Relaxed structures: SrCu3O4

In SrCu3O4, every Cu atom was replaced by Mn, Co or Ni. Each began in the structure of SrCu3O4, and the atoms and the lattice relaxed within its symmetry.

SrCu3O4 (Cmmm), spin-polarized, relaxed in r2SCAN+rVV10:
{"group": "Cmmm", "cell": {"a": 5.46, "b": 10.902, "c": 3.5}, "sites": [["Cu", "2c", 0, 0.5, 0.5], ["Cu", "4j", 0, 0.249, 0.5], ["O", "8q", 0.2474, 0.3739, 0.5], ["Sr", "2a", 0, 0, 0]]}

SrMn3O4 (Cmmm), spin-polarized, unstable to distortion according to a learned potential, relaxed in PBEsol:
{"group": "Cmmm", "cell": {"a": 5.469, "b": 10.959, "c": 3.433}, "sites": [["Mn", "2c", 0, 0.5, 0.5], ["Mn", "4j", 0, 0.2497, 0.5], ["O", "8q", 0.2491, 0.3735, 0.5], ["Sr", "2a", 0, 0, 0]]}

SrMn3O4 (Cmmm), spin-polarized, unstable to distortion according to a learned potential, relaxed in r2SCAN+rVV10:
{"group": "Cmmm", "cell": {"a": 5.581, "b": 11.231, "c": 3.412}, "sites": [["Mn", "2c", 0, 0.5, 0.5], ["Mn", "4j", 0, 0.2495, 0.5], ["O", "8q", 0.2476, 0.1299, 0.5], ["Sr", "2a", 0, 0, 0]]}

SrCo3O4 (Cmmm), spin-polarized, relaxed in PBEsol:
{"group": "Cmmm", "cell": {"a": 5.406, "b": 10.485, "c": 3.568}, "sites": [["Co", "2c", 0, 0.5, 0.5], ["Co", "4j", 0, 0.2511, 0.5], ["O", "8q", 0.248, 0.1297, 0.5], ["Sr", "2a", 0, 0, 0]]}

SrCo3O4 (Cmmm), spin-polarized, relaxed in r2SCAN+rVV10 (doubtful):
{"group": "Cmmm", "cell": {"a": 5.522, "b": 11.014, "c": 3.442}, "sites": [["Co", "2c", 0, 0.5, 0.5], ["Co", "4j", 0, 0.2485, 0.5], ["O", "8q", 0.2464, 0.3754, 0.5], ["Sr", "2a", 0, 0, 0]]}

SrNi3O4 (Cmmm), spin-polarized, relaxed in PBEsol:
{"group": "Cmmm", "cell": {"a": 5.318, "b": 10.625, "c": 3.609}, "sites": [["Ni", "2c", 0, 0.5, 0.5], ["Ni", "4j", 0, 0.2464, 0.5], ["O", "8q", 0.2429, 0.3708, 0.5], ["Sr", "2a", 0, 0, 0]]}

SrNi3O4 (Cmmm), spin-polarized, relaxed in r2SCAN+rVV10:
{"group": "Cmmm", "cell": {"a": 5.335, "b": 10.733, "c": 3.547}, "sites": [["Ni", "2c", 0, 0.5, 0.5], ["Ni", "4j", 0, 0.2482, 0.5], ["O", "8q", 0.2462, 0.3689, 0.5], ["Sr", "2a", 0, 0, 0]]}

SrNi3O4 (Cmmm), held on the lattice of SrCu3O4, spin-polarized, relaxed in r2SCAN:
{"group": "Cmmm", "cell": {"a": 5.468, "b": 10.918, "c": 3.558}, "sites": [["Ni", "2c", 0, 0.5, 0.5], ["Ni", "4j", 0, 0.248, 0.5], ["O", "8q", 0.2442, 0.3674, 0.5], ["Sr", "2a", 0, 0, 0]]}

SrNi3O4 (Cmmm), held on the lattice of SrCu3O4, spin-polarized, relaxed in PBEsol:
{"group": "Cmmm", "cell": {"a": 5.435, "b": 10.876, "c": 3.558}, "sites": [["Ni", "2c", 0, 0.5, 0.5], ["Ni", "4j", 0, 0.2463, 0.5], ["O", "8q", 0.241, 0.3682, 0.5], ["Sr", "2a", 0, 0, 0]]}

SrNi3O4 (Cmmm), held on the lattice of SrCu3O4, spin-polarized, relaxed in r2SCAN+rVV10:
{"group": "Cmmm", "cell": {"a": 5.46, "b": 10.901, "c": 3.5}, "sites": [["Ni", "2c", 0, 0.5, 0.5], ["Ni", "4j", 0, 0.248, 0.5], ["O", "8q", 0.2442, 0.3674, 0.5], ["Sr", "2a", 0, 0, 0]]}
